Relaxed crystal structures

Cs2CdSnSe4 (I-42m), relaxed in r2SCAN+rVV10:
{"group": "I-42m", "cell": {"a": 8.569, "c": 7.143}, "sites": [["Cs", "4c", 0, 0.5, 0], ["Cd", "2a", 0, 0, 0], ["Sn", "2b", 0, 0, 0.5], ["Se", "8i", 0.1596, 0.1596, 0.2657]]}

Li2ZnSiSe4 (I-4), relaxed in r2SCAN+rVV10:
{"group": "I-4", "cell": {"a": 5.829, "c": 10.536}, "sites": [["Li", "2a", 0, 0, 0], ["Li", "2c", 0, 0.5, 0.25], ["Zn", "2b", 0, 0, 0.5], ["Si", "2d", 0, 0.5, 0.75], ["Se", "8g", 0.2245, 0.2676, 0.6283]]}

Na2HgSnSe4 (I-4), relaxed in r2SCAN:
{"group": "I-4", "cell": {"a": 6.728, "c": 10.91}, "sites": [["Na", "2a", 0, 0, 0], ["Na", "2c", 0, 0.5, 0.25], ["Hg", "2b", 0, 0, 0.5], ["Sn", "2d", 0, 0.5, 0.75], ["Se", "8g", 0.2153, 0.264, 0.6262]]}
